Relaxed structures: Fm-3m CaF2(110) on F-43m SiC(110)

2 cells of CaF2(110) on 3 of SiC(110), with [001] along [1-1-2]; the film is strained by −1.8% and −1.8% in the plane and +1.8% along its normal. The learned potential PET-MAD placed the film on the substrate, for up to three pairs of terminations. DFT then relaxed up to 6 Å on each side of the interface, with the rest of the substrate held and the rest of the film rigid, and the same atoms of each slab alone.

The strained slab of Fm-3m CaF2(110) alone (20 Ca and 40 F atoms), relaxed in r2SCAN+rVV10:
60
Lattice="3.0762 4.3503 0 -6.1523 4.3503 0 0 0 30.72" pbc="T T F"
F 0.347 2.126 6.578
F -2.73 4.302 6.578
F 1.932 4.368 6.577
F -1.144 6.543 6.577
Ca -1.937 2.16 6.742
Ca -5.013 4.335 6.742
Ca 1.139 3.248 8.467
Ca -1.937 5.423 8.466
F -1.173 3.241 8.56
F -4.249 5.416 8.56
F 0.375 5.43 8.56
F -2.701 7.605 8.56
Ca -1.938 2.161 10.508
F 0.379 2.173 10.477
Ca -5.014 4.336 10.508
F -2.697 4.349 10.477
F 1.899 4.323 10.477
F -1.178 6.498 10.477
F -1.177 3.236 12.432
Ca 1.138 3.248 12.431
F -4.254 5.411 12.432
Ca -1.938 5.423 12.431
F 0.378 5.436 12.431
F -2.699 7.612 12.431
Ca -1.938 2.161 14.384
F 0.378 2.174 14.384
Ca -5.014 4.336 14.384
F -2.699 4.349 14.384
F 1.899 4.324 14.384
F -1.177 6.499 14.384
F -1.177 3.236 16.336
Ca 1.138 3.248 16.336
F -4.254 5.411 16.336
Ca -1.938 5.423 16.336
F 0.378 5.436 16.336
F -2.699 7.612 16.336
Ca -1.938 2.161 18.289
F 0.378 2.174 18.289
Ca -5.014 4.336 18.289
F -2.699 4.349 18.289
F 1.899 4.324 18.289
F -1.177 6.499 18.289
Ca 1.139 3.248 20.22
Ca -1.938 5.423 20.22
F 0.381 5.439 20.249
F -2.696 7.614 20.249
F -1.178 3.234 20.25
F -4.254 5.41 20.25
F 0.375 2.167 22.171
F -2.701 4.342 22.171
F 1.904 4.327 22.169
F -1.173 6.502 22.169
Ca -1.937 2.159 22.269
Ca -5.013 4.334 22.269
Ca 1.14 3.246 23.984
Ca -1.936 5.421 23.984
F -1.141 3.283 24.17
F 0.345 5.386 24.162
F -4.217 5.458 24.17
F -2.731 7.561 24.162
